Relaxed structures: R-3m NaHoS2(0001) on I-42d CuInS2(101)

8 cells of NaHoS2(0001) on 3 of CuInS2(101), with [1-100] along [11-1]; the film is strained by −0.5% and −4.2% in the plane and +1.9% along its normal. The learned potential PET-MAD placed the film on the substrate, for up to three pairs of terminations. DFT then relaxed up to 6 Å on each side of the interface, with the rest of the substrate held and the rest of the film rigid, and the same atoms of each slab alone.

The interface (30 Cu, 24 Ho, 30 In, 24 Na and 108 S atoms), relaxed in r2SCAN+rVV10:
216
Lattice="-2.7485 6.1944 0 -13.7427 -6.1944 0 0 0 60.48" pbc="T T F"
S -12.39 -0.529 7.696
S -6.893 -0.529 7.696
S -1.396 -0.528 7.696
S -14.881 -2.906 8.897
S -9.383 -2.906 8.897
S -6.635 3.288 8.897
In -13.353 1.217 8.98
In -7.856 1.217 8.98
In -2.358 1.217 8.98
In -10.977 -1.175 9.561
In -5.48 -1.175 9.561
In -2.731 5.019 9.561
S -12.477 -5.368 10.478
S -9.729 0.827 10.478
S -4.232 0.827 10.478
Cu -13.845 -3.522 10.836
Cu -8.348 -3.522 10.836
Cu -5.6 2.672 10.836
S -12.506 -1.733 11.48
S -7.009 -1.733 11.48
S -4.26 4.461 11.48
Cu -13.725 0.115 12.082
Cu -8.227 0.115 12.082
Cu -2.73 0.115 12.082
S -9.634 -4.272 12.592
S -6.885 1.922 12.592
S -1.388 1.922 12.592
In -10.994 -2.343 13.34
In -5.497 -2.343 13.34
In -2.749 3.852 13.34
S -14.957 -0.489 13.956
S -9.46 -0.489 13.956
S -3.963 -0.489 13.956
In -13.743 -4.83 14.572
In -10.994 1.364 14.572
In -5.497 1.364 14.572
S -12.368 -2.906 15.33
S -6.871 -2.906 15.33
S -4.123 3.289 15.33
Cu -13.743 -1.123 15.803
Cu -8.246 -1.123 15.803
Cu -2.748 -1.123 15.803
S -12.528 0.73 16.419
S -7.031 0.73 16.419
S -1.534 0.73 16.419
Cu -10.994 -3.611 17.035
Cu -8.246 2.584 17.035
Cu -2.749 2.584 17.035
S -15.117 -1.828 17.508
S -9.62 -1.828 17.508
S -4.123 -1.828 17.508
In -13.743 -6.098 18.266
In -10.994 0.097 18.266
In -5.497 0.096 18.266
S -12.209 -4.244 18.882
S -9.46 1.95 18.882
S -3.963 1.95 18.882
In -13.743 -2.391 19.498
In -8.246 -2.391 19.498
In -5.497 3.803 19.498
S -12.368 -0.467 20.257
S -6.871 -0.467 20.257
S -1.374 -0.467 20.257
Cu -10.994 -4.878 20.729
Cu -8.246 1.316 20.729
Cu -2.749 1.316 20.729
S -9.78 -3.025 21.345
S -7.031 3.17 21.345
S -1.534 3.17 21.345
Cu -10.994 -1.171 21.961
Cu -5.497 -1.171 21.961
Cu -2.749 5.023 21.961
S -15.117 0.611 22.434
S -9.62 0.611 22.434
S -4.123 0.611 22.434
In -13.743 -3.659 23.193
In -8.246 -3.659 23.193
In -5.497 2.536 23.193
S -12.209 -1.805 23.808
S -6.712 -1.805 23.808
S -3.963 4.389 23.808
In -13.743 0.048 24.424
In -8.246 0.048 24.424
In -2.749 0.048 24.424
S -9.62 -4.222 25.183
S -6.871 1.973 25.183
S -1.374 1.973 25.183
Cu -10.994 -2.439 25.656
Cu -5.497 -2.439 25.656
Cu -2.749 3.755 25.656
S -15.277 -0.586 26.272
S -9.78 -0.586 26.272
S -4.282 -0.586 26.272
Cu -13.725 -4.909 26.88
Cu -10.973 1.291 26.877
Cu -5.509 1.253 26.881
S -4.15 3.053 27.318
S -12.323 -3.159 27.39
S -9.604 3.068 27.384
In -2.788 -1.256 28.13
In -13.712 -1.23 28.084
In -8.259 -1.229 28.123
S -1.264 0.646 28.698
S -12.219 0.666 28.725
S -6.79 0.699 28.706
In -2.835 2.494 29.333
In -11.062 -3.736 29.492
In -8.393 2.472 29.504
S -15.213 -1.704 30.063
S -4.253 -1.682 30.125
S -9.686 -1.705 30.165
Cu -5.165 0.4 30.156
Cu -13.468 -5.752 30.266
Cu -10.666 0.491 30.287
Cu -13.764 -3.092 30.832
Cu -8.258 -3.03 31.086
Cu -5.5 3.37 31.127
S -4.029 1.851 31.377
S -12.254 -4.421 31.532
S -9.468 1.787 31.608
Na -12.538 -2.204 33.449
Na -9.135 -0.627 33.373
Na -5.662 0.822 33.445
Na -2.246 2.41 33.448
S -6.93 -0.995 34.849
S -13.792 -4.071 34.892
S -10.336 -2.518 34.856
S -13.446 -0.201 34.903
S -3.47 0.553 34.908
S -10.022 1.341 34.928
S -6.569 2.886 34.859
S -3.139 4.445 34.905
Ho -11.589 -4.368 36.395
Ho -8.159 -2.82 36.407
Ho -14.703 -2.011 36.448
Ho -4.72 -1.285 36.391
Ho -1.282 0.271 36.419
Ho -7.826 1.08 36.429
Ho -4.391 2.626 36.438
Ho -11.267 -0.469 36.45
S -12.495 -2.324 37.972
S -9.058 -0.77 37.97
S -15.594 0.036 37.977
S -5.632 0.768 37.96
S -12.169 1.58 37.972
S -2.195 2.328 37.978
S -8.726 3.121 37.963
S -5.302 4.664 37.972
Na -13.754 -4.13 39.763
Na -10.318 -2.582 39.763
Na -6.882 -1.033 39.763
Na -13.41 -0.259 39.763
Na -3.447 0.515 39.763
Na -9.974 1.29 39.763
Na -6.539 2.838 39.763
Na -3.103 4.387 39.763
S -11.587 -4.375 41.556
S -8.151 -2.826 41.556
S -14.679 -2.052 41.556
S -4.715 -1.278 41.556
S -11.243 -0.504 41.556
S -1.28 0.271 41.556
S -7.808 1.045 41.556
S -4.372 2.594 41.556
Ho -12.495 -2.324 43.101
Ho -9.059 -0.775 43.101
Ho -15.587 -0.001 43.101
Ho -5.624 0.774 43.101
Ho -12.151 1.548 43.101
Ho -2.188 2.322 43.101
Ho -8.716 3.096 43.101
Ho -5.28 4.645 43.101
S -13.745 -4.144 44.645
S -10.309 -2.595 44.645
S -6.874 -1.047 44.645
S -13.401 -0.273 44.645
S -3.438 0.502 44.645
S -9.966 1.276 44.645
S -6.53 2.825 44.645
S -3.094 4.373 44.645
Na -11.578 -4.388 46.437
Na -8.142 -2.84 46.437
Na -14.67 -2.066 46.437
Na -4.706 -1.291 46.437
Na -11.234 -0.517 46.437
Na -1.271 0.257 46.437
Na -7.798 1.032 46.437
Na -4.363 2.58 46.437
S -12.496 -2.314 48.233
S -9.06 -0.765 48.233
S -15.571 -0.03 48.227
S -5.624 0.783 48.233
S -12.135 1.519 48.227
S -2.189 2.332 48.233
S -8.7 3.067 48.227
S -5.264 4.616 48.227
Ho -13.726 -4.173 49.761
Ho -10.291 -2.625 49.761
Ho -6.855 -1.076 49.761
Ho -13.4 -0.265 49.817
Ho -3.419 0.472 49.761
Ho -9.965 1.283 49.817
Ho -6.529 2.832 49.817
Ho -3.093 4.38 49.817
S -11.548 -4.432 51.331
S -8.112 -2.883 51.331
S -4.676 -1.334 51.331
S -1.241 0.214 51.331
S -14.639 -2.115 51.374
S -11.204 -0.567 51.374
S -7.768 0.982 51.374
S -4.332 2.531 51.374
Na -12.434 -2.423 52.763
Na -8.999 -0.874 52.763
Na -5.563 0.674 52.763
Na -2.127 2.223 52.763

The strained slab of R-3m NaHoS2(0001) alone (24 Ho, 24 Na and 48 S atoms), relaxed in r2SCAN+rVV10:
96
Lattice="-2.7485 6.1944 0 -13.7427 -6.1944 0 0 0 33.6" pbc="T T F"
Na -12.559 -2.219 7.165
Na -9.123 -0.67 7.165
Na -5.687 0.879 7.165
Na -2.252 2.427 7.165
S -13.788 -4.08 8.551
S -10.352 -2.532 8.551
S -6.916 -0.983 8.551
S -13.447 -0.208 8.595
S -3.481 0.565 8.551
S -10.011 1.341 8.595
S -6.576 2.89 8.596
S -3.14 4.438 8.596
Ho -11.591 -4.377 10.093
Ho -8.155 -2.828 10.093
Ho -14.702 -2.015 10.143
Ho -4.72 -1.28 10.093
Ho -11.266 -0.466 10.143
Ho -1.284 0.269 10.093
Ho -7.831 1.083 10.143
Ho -4.395 2.631 10.143
S -12.497 -2.327 11.659
S -9.062 -0.779 11.659
S -15.605 0.032 11.66
S -5.626 0.77 11.659
S -12.169 1.58 11.659
S -2.19 2.318 11.659
S -8.734 3.128 11.66
S -5.298 4.677 11.66
Na -13.758 -4.128 13.461
Na -10.322 -2.579 13.461
Na -6.887 -1.031 13.461
Na -13.414 -0.256 13.461
Na -3.451 0.518 13.461
Na -9.979 1.292 13.461
Na -6.543 2.841 13.461
Na -3.107 4.389 13.461
S -11.591 -4.372 15.253
S -8.155 -2.824 15.253
S -14.683 -2.05 15.253
S -4.72 -1.275 15.253
S -11.247 -0.501 15.253
S -1.284 0.273 15.253
S -7.812 1.048 15.253
S -4.376 2.596 15.253
Ho -12.499 -2.321 16.798
Ho -9.064 -0.772 16.798
Ho -15.591 0.002 16.798
Ho -5.628 0.776 16.798
Ho -12.156 1.55 16.798
Ho -2.192 2.325 16.798
Ho -8.72 3.099 16.798
Ho -5.284 4.648 16.798
S -13.749 -4.141 18.343
S -10.313 -2.593 18.343
S -6.878 -1.044 18.343
S -13.406 -0.27 18.343
S -3.442 0.504 18.343
S -9.97 1.279 18.343
S -6.534 2.827 18.343
S -3.099 4.376 18.343
Na -11.582 -4.386 20.135
Na -8.146 -2.837 20.135
Na -14.674 -2.063 20.135
Na -4.71 -1.289 20.135
Na -11.238 -0.514 20.135
Na -1.275 0.26 20.135
Na -7.803 1.034 20.135
Na -4.367 2.583 20.135
S -12.5 -2.311 21.93
S -9.064 -0.763 21.93
S -15.575 -0.027 21.925
S -5.628 0.786 21.93
S -12.139 1.521 21.925
S -2.193 2.334 21.93
S -8.704 3.07 21.925
S -5.268 4.619 21.925
Ho -13.73 -4.171 23.459
Ho -10.295 -2.622 23.459
Ho -6.859 -1.074 23.459
Ho -13.405 -0.263 23.515
Ho -3.423 0.475 23.459
Ho -9.969 1.286 23.515
Ho -6.533 2.834 23.515
Ho -3.097 4.383 23.515
S -11.552 -4.429 25.029
S -8.116 -2.88 25.029
S -4.681 -1.332 25.029
S -1.245 0.217 25.029
S -14.644 -2.113 25.071
S -11.208 -0.564 25.071
S -7.772 0.985 25.071
S -4.337 2.533 25.071
Na -12.439 -2.42 26.461
Na -9.003 -0.872 26.461
Na -5.567 0.677 26.461
Na -2.132 2.225 26.461

The interface (30 Cu, 24 Ho, 30 In, 24 Na and 108 S atoms), relaxed in r2SCAN+rVV10:
216
Lattice="-2.7485 6.1944 0 -13.7427 -6.1944 0 0 0 60.48" pbc="T T F"
S -12.278 -4.136 7.737
S -9.529 2.058 7.737
S -4.032 2.058 7.737
Cu -13.749 -5.532 8.374
Cu -11 0.662 8.374
Cu -5.503 0.662 8.374
Cu -13.433 -2.775 9.025
Cu -7.936 -2.775 9.025
Cu -5.187 3.42 9.025
S -12.501 -0.626 9.204
S -7.004 -0.626 9.204
S -1.507 -0.626 9.204
In -11.098 -4.754 9.785
In -8.35 1.441 9.785
In -2.853 1.441 9.785
S -15.016 -2.957 10.569
S -9.519 -2.957 10.569
S -6.77 3.237 10.569
In -10.993 -1.04 11.153
In -5.496 -1.04 11.153
In -2.747 5.154 11.153
S -12.349 -5.336 11.893
S -9.6 0.859 11.893
S -4.103 0.859 11.893
Cu -13.73 -3.565 12.375
Cu -8.233 -3.566 12.375
Cu -5.484 2.629 12.375
S -12.528 -1.709 12.987
S -7.031 -1.709 12.987
S -4.282 4.486 12.987
Cu -13.743 0.145 13.603
Cu -8.246 0.145 13.603
Cu -2.749 0.145 13.603
S -9.62 -4.267 14.076
S -6.871 1.927 14.076
S -1.374 1.927 14.076
In -10.994 -2.343 14.834
In -5.497 -2.343 14.834
In -2.749 3.852 14.834
S -14.957 -0.489 15.45
S -9.46 -0.489 15.45
S -3.963 -0.489 15.45
In -13.743 -4.83 16.066
In -10.994 1.364 16.066
In -5.497 1.364 16.066
S -12.368 -2.906 16.825
S -6.871 -2.906 16.825
S -4.123 3.289 16.825
Cu -13.743 -1.123 17.298
Cu -8.246 -1.123 17.298
Cu -2.748 -1.123 17.298
S -12.528 0.73 17.913
S -7.031 0.73 17.913
S -1.534 0.73 17.913
Cu -10.994 -3.611 18.529
Cu -8.246 2.584 18.529
Cu -2.749 2.584 18.529
S -15.117 -1.828 19.002
S -9.62 -1.828 19.002
S -4.123 -1.828 19.002
In -13.743 -6.098 19.761
In -10.994 0.097 19.761
In -5.497 0.096 19.761
S -12.209 -4.244 20.377
S -9.46 1.95 20.377
S -3.963 1.95 20.377
In -13.743 -2.391 20.992
In -8.246 -2.391 20.992
In -5.497 3.803 20.992
S -12.368 -0.467 21.751
S -6.871 -0.467 21.751
S -1.374 -0.467 21.751
Cu -10.994 -4.878 22.224
Cu -8.246 1.316 22.224
Cu -2.749 1.316 22.224
S -9.78 -3.025 22.84
S -7.031 3.17 22.84
S -1.534 3.17 22.84
Cu -10.994 -1.171 23.455
Cu -5.497 -1.171 23.455
Cu -2.749 5.023 23.455
S -15.117 0.611 23.928
S -9.62 0.611 23.928
S -4.123 0.611 23.928
In -13.743 -3.659 24.687
In -8.246 -3.659 24.687
In -5.497 2.536 24.687
S -12.209 -1.805 25.303
S -6.712 -1.805 25.303
S -3.963 4.389 25.303
In -13.743 0.048 25.919
In -8.246 0.048 25.919
In -2.749 0.048 25.919
S -9.613 -4.229 26.698
S -6.866 1.968 26.696
S -1.399 1.976 26.676
Cu -11.002 -2.433 27.197
Cu -5.518 -2.441 27.17
Cu -2.743 3.787 27.162
S -4.293 -0.568 27.74
S -9.72 -0.606 27.803
S -15.285 -0.544 27.792
Cu -11.06 1.172 28.448
Cu -13.873 -4.99 28.451
Cu -5.561 1.256 28.462
S -12.595 -3.072 28.742
S -9.64 2.971 28.849
S -4.161 3.079 28.825
In -2.683 -1.061 29.554
In -8.14 -1.185 29.685
In -13.812 -1.086 29.756
In -10.65 -3.418 30.112
In -7.693 2.504 30.248
S -6.469 0.449 30.41
S -12.208 0.686 30.378
S -1.196 0.688 30.425
In -2.506 2.763 30.625
S -9.705 -1.701 31.476
S -6.678 4.283 31.466
S -15.013 -1.746 31.774
Na -12.635 -5.213 33.341
Na -9.078 -3.649 33.39
Na -5.782 -1.875 33.444
Na -2.261 -0.509 33.359
S -11.346 -3.311 34.815
S -1.048 1.364 34.84
S -7.587 2.171 34.847
S -7.928 -1.729 34.888
S -14.428 -0.949 34.913
S -4.462 -0.14 34.879
S -10.989 0.58 34.904
S -4.111 3.692 34.866
Ho -13.533 -2.995 36.367
Ho -10.117 -1.447 36.38
Ho -6.679 0.137 36.376
Ho -13.175 0.858 36.426
Ho -3.229 1.675 36.393
Ho -9.745 2.407 36.431
Ho -6.315 3.965 36.398
Ho -2.877 5.504 36.426
S -5.759 -1.922 37.943
S -12.285 -1.2 37.95
S -2.327 -0.387 37.95
S -5.415 1.927 37.944
S -12.635 -5.031 37.95
S -9.202 -3.486 37.96
S -8.847 0.357 37.952
S -1.962 3.463 37.951
Na -11.38 -3.221 39.742
Na -7.944 -1.673 39.742
Na -14.472 -0.898 39.742
Na -4.508 -0.124 39.742
Na -11.036 0.65 39.742
Na -1.073 1.425 39.742
Na -7.6 2.199 39.742
Na -4.165 3.747 39.742
S -13.546 -2.977 41.534
S -10.111 -1.428 41.534
S -6.675 0.121 41.534
S -13.203 0.895 41.534
S -3.24 1.669 41.534
S -9.767 2.444 41.534
S -6.332 3.992 41.534
S -2.896 5.541 41.534
Ho -12.638 -5.028 43.079
Ho -9.203 -3.479 43.079
Ho -5.767 -1.931 43.079
Ho -12.295 -1.157 43.079
Ho -2.331 -0.382 43.079
Ho -8.859 0.392 43.079
Ho -5.423 1.941 43.079
Ho -1.988 3.489 43.079
S -11.388 -3.208 44.624
S -7.953 -1.659 44.624
S -14.48 -0.885 44.624
S -4.517 -0.11 44.624
S -11.045 0.664 44.624
S -1.081 1.438 44.624
S -7.609 2.212 44.624
S -4.173 3.761 44.624
Na -13.556 -2.963 46.416
Na -10.12 -1.414 46.416
Na -6.684 0.134 46.416
Na -13.212 0.908 46.416
Na -3.248 1.683 46.416
Na -9.776 2.457 46.416
Na -6.341 4.006 46.416
Na -2.905 5.554 46.416
S -12.638 -5.038 48.212
S -9.202 -3.489 48.212
S -5.766 -1.94 48.212
S -12.311 -1.127 48.206
S -2.331 -0.392 48.212
S -8.875 0.421 48.206
S -5.44 1.97 48.206
S -2.004 3.518 48.206
Ho -11.407 -3.178 49.74
Ho -7.971 -1.63 49.74
Ho -4.536 -0.081 49.74
Ho -1.1 1.468 49.74
Ho -14.482 -0.892 49.796
Ho -11.046 0.657 49.796
Ho -7.61 2.205 49.796
Ho -4.175 3.754 49.796
S -13.586 -2.92 51.31
S -10.15 -1.371 51.31
S -6.714 0.177 51.31
S -3.279 1.726 51.31
S -13.242 0.958 51.352
S -9.807 2.507 51.352
S -6.371 4.055 51.352
S -2.936 5.604 51.352
Na -12.699 -4.929 52.742
Na -9.263 -3.38 52.742
Na -5.828 -1.831 52.742
Na -2.392 -0.283 52.742
